Relaxed surfaces of Nd3CuGe3 (C2/m)

Miller indices refer to the conventional cell with roughly a = 10.9 Å, b = 4.4 Å, c = 14.2 Å, beta = 108.5°. A slab's termination, or an adsorbate's site, needn't be the most stable one. Unless it was free, the lattice is the bulk crystal's, which may come from another functional.

A (20-1) slab with H added as an adsorbate (Cu8Ge24HNd24), relaxed in RPBE with the first 30 atoms held:
57
Lattice="8.8656 0 0 2.2164 13.5721 0 0 0 24.5792" pbc="T T F"
Nd 4.432 5.296 6.692
Nd 8.865 5.296 6.692
Nd 4.433 1.062 6.772
Nd 8.865 1.062 6.772
Nd 2.216 10.371 6.798
Nd 6.649 10.371 6.798
Ge 2.216 7.331 6.902
Ge 6.649 7.331 6.902
Ge 4.433 12.526 7.279
Ge 8.866 12.526 7.279
Ge 2.216 3.17 7.42
Ge 6.649 3.17 7.42
Cu 4.433 8.24 7.739
Cu 8.865 8.24 7.739
Cu 2.216 5.397 8.802
Cu 6.649 5.397 8.802
Ge 4.433 10.47 9.044
Ge 8.865 10.47 9.044
Ge 2.216 1.079 9.178
Ge 6.649 1.079 9.178
Nd 4.433 3.126 9.775
Nd 8.866 3.126 9.775
Ge 4.432 6.21 9.8
Ge 8.865 6.21 9.8
Nd 2.216 12.584 9.784
Nd 6.649 12.584 9.784
Nd 2.216 8.443 9.947
Nd 6.649 8.443 9.947
Nd 2.217 5.341 12.132
Nd 6.649 5.341 12.132
Ge 4.433 7.579 12.246
Nd 2.216 1.202 12.294
Nd 6.649 1.178 12.313
Ge 8.865 7.548 12.311
Nd 8.864 10.649 12.295
Nd 4.432 10.666 12.251
Ge 2.214 12.705 12.912
Ge 6.65 12.706 12.914
Ge 4.435 3.297 13.046
Ge 8.863 3.299 13.045
Cu 2.203 8.365 13.265
Cu 6.662 8.365 13.264
Cu 8.864 5.574 14.339
Cu 4.433 5.553 14.355
Ge 2.266 10.597 14.549
Ge 6.599 10.598 14.55
Ge 4.446 1.24 14.82
Ge 8.851 1.239 14.82
Ge 2.187 6.487 15.179
Ge 6.678 6.491 15.179
Nd 2.212 3.423 15.287
Nd 6.654 3.429 15.294
Nd 4.431 12.71 15.301
Nd 4.432 8.481 15.369
Nd 8.865 12.507 15.452
Nd 8.865 8.702 15.556
H 8.864 10.65 16.864

A (20-1) slab with H added as an adsorbate (Cu8Ge24HNd24), relaxed in RPBE with the first 30 atoms held:
57
Lattice="8.8656 0 0 2.2164 13.5721 0 0 0 24.5792" pbc="T T F"
Nd 4.432 5.296 6.692
Nd 8.865 5.296 6.692
Nd 4.433 1.062 6.772
Nd 8.865 1.062 6.772
Nd 2.216 10.371 6.798
Nd 6.649 10.371 6.798
Ge 2.216 7.331 6.902
Ge 6.649 7.331 6.902
Ge 4.433 12.526 7.279
Ge 8.866 12.526 7.279
Ge 2.216 3.17 7.42
Ge 6.649 3.17 7.42
Cu 4.433 8.24 7.739
Cu 8.865 8.24 7.739
Cu 2.216 5.397 8.802
Cu 6.649 5.397 8.802
Ge 4.433 10.47 9.044
Ge 8.865 10.47 9.044
Ge 2.216 1.079 9.178
Ge 6.649 1.079 9.178
Nd 4.433 3.126 9.775
Nd 8.866 3.126 9.775
Ge 4.432 6.21 9.8
Ge 8.865 6.21 9.8
Nd 2.216 12.584 9.784
Nd 6.649 12.584 9.784
Nd 2.216 8.443 9.947
Nd 6.649 8.443 9.947
Nd 2.217 5.341 12.132
Nd 6.649 5.341 12.132
Ge 4.431 7.678 12.101
Ge 8.867 7.575 12.193
Nd 2.206 1.175 12.274
Nd 6.659 1.176 12.276
Nd 8.866 10.641 12.278
Nd 4.428 10.669 12.275
Ge 2.211 12.687 12.905
Ge 6.651 12.692 12.919
Ge 4.433 3.262 12.963
Ge 8.866 3.282 13.037
Cu 2.218 8.347 13.225
Cu 6.647 8.351 13.22
Cu 8.865 5.459 14.375
Ge 2.218 10.574 14.626
Ge 6.647 10.576 14.629
Ge 4.433 1.133 14.693
Cu 4.432 5.296 14.711
Ge 8.864 1.199 14.785
Ge 2.199 6.439 15.115
Ge 6.665 6.441 15.112
Nd 2.284 3.353 15.317
Nd 6.583 3.353 15.317
Nd 4.433 8.409 15.289
Nd 8.864 8.439 15.338
Nd 4.423 12.665 15.309
Nd 8.872 12.661 15.304
H 4.434 4.06 15.973

A (20-1) slab with H added as an adsorbate (Cu8Ge24HNd24), relaxed in RPBE with the first 30 atoms held:
57
Lattice="8.8656 0 0 2.2164 13.5721 0 0 0 24.5792" pbc="T T F"
Nd 4.432 5.296 6.692
Nd 8.865 5.296 6.692
Nd 4.433 1.062 6.772
Nd 8.865 1.062 6.772
Nd 2.216 10.371 6.798
Nd 6.649 10.371 6.798
Ge 2.216 7.331 6.902
Ge 6.649 7.331 6.902
Ge 4.433 12.526 7.279
Ge 8.866 12.526 7.279
Ge 2.216 3.17 7.42
Ge 6.649 3.17 7.42
Cu 4.433 8.24 7.739
Cu 8.865 8.24 7.739
Cu 2.216 5.397 8.802
Cu 6.649 5.397 8.802
Ge 4.433 10.47 9.044
Ge 8.865 10.47 9.044
Ge 2.216 1.079 9.178
Ge 6.649 1.079 9.178
Nd 4.433 3.126 9.775
Nd 8.866 3.126 9.775
Ge 4.432 6.21 9.8
Ge 8.865 6.21 9.8
Nd 2.216 12.584 9.784
Nd 6.649 12.584 9.784
Nd 2.216 8.443 9.947
Nd 6.649 8.443 9.947
Nd 2.217 5.341 12.132
Nd 6.649 5.341 12.132
Nd 2.216 1.186 12.24
Nd 6.649 1.194 12.276
Ge 4.433 7.571 12.275
Ge 8.866 7.58 12.268
Nd 4.431 10.645 12.31
Nd 8.865 10.671 12.334
Ge 2.219 12.702 12.927
Ge 6.646 12.7 12.927
Ge 4.427 3.313 12.999
Ge 8.87 3.312 12.998
Cu 2.214 8.384 13.291
Cu 6.652 8.374 13.287
Cu 4.443 5.51 14.349
Cu 8.854 5.507 14.353
Ge 4.372 1.25 14.675
Ge 8.926 1.251 14.674
Ge 2.207 10.618 14.684
Ge 6.659 10.619 14.682
Nd 2.218 3.407 15.245
Ge 2.214 6.443 15.174
Ge 6.65 6.397 15.203
Nd 4.431 12.712 15.307
Nd 6.65 3.181 15.392
Nd 4.446 8.462 15.396
Nd 8.853 8.46 15.407
Nd 8.866 12.921 15.444
H 6.65 1.278 16.762

A (20-1) slab with CH3 added as an adsorbate (CCu8Ge24H3Nd24), relaxed in RPBE with the first 30 atoms held:
60
Lattice="8.8656 0 0 2.2164 13.5721 0 0 0 24.5792" pbc="T T F"
Nd 4.432 5.296 6.692
Nd 8.865 5.296 6.692
Nd 4.433 1.062 6.772
Nd 8.865 1.062 6.772
Nd 2.216 10.371 6.798
Nd 6.649 10.371 6.798
Ge 2.216 7.331 6.902
Ge 6.649 7.331 6.902
Ge 4.433 12.526 7.279
Ge 8.866 12.526 7.279
Ge 2.216 3.17 7.42
Ge 6.649 3.17 7.42
Cu 4.433 8.24 7.739
Cu 8.865 8.24 7.739
Cu 2.216 5.397 8.802
Cu 6.649 5.397 8.802
Ge 4.433 10.47 9.044
Ge 8.865 10.47 9.044
Ge 2.216 1.079 9.178
Ge 6.649 1.079 9.178
Nd 4.433 3.126 9.775
Nd 8.866 3.126 9.775
Ge 4.432 6.21 9.8
Ge 8.865 6.21 9.8
Nd 2.216 12.584 9.784
Nd 6.649 12.584 9.784
Nd 2.216 8.443 9.947
Nd 6.649 8.443 9.947
Nd 2.217 5.341 12.132
Nd 6.649 5.341 12.132
Ge 4.432 7.582 12.242
Nd 4.431 10.669 12.248
Nd 2.216 1.202 12.296
Nd 6.649 1.18 12.315
Ge 8.865 7.548 12.305
Nd 8.864 10.651 12.285
Ge 2.212 12.706 12.914
Ge 6.651 12.708 12.917
Ge 4.436 3.3 13.049
Ge 8.862 3.301 13.046
Cu 2.199 8.364 13.262
Cu 6.666 8.365 13.26
Cu 8.864 5.582 14.337
Cu 4.433 5.557 14.358
Ge 2.265 10.592 14.543
Ge 6.598 10.592 14.543
Ge 4.449 1.242 14.825
Ge 8.848 1.242 14.826
Ge 2.18 6.495 15.181
Ge 6.684 6.5 15.181
Nd 2.21 3.425 15.288
Nd 6.656 3.433 15.298
Nd 4.431 12.71 15.294
Nd 4.432 8.484 15.364
Nd 8.864 12.483 15.482
Nd 8.865 8.715 15.564
C 8.858 10.774 17.528
H 7.96 11.307 17.909
H 9.752 11.305 17.919
H 8.854 9.829 18.115
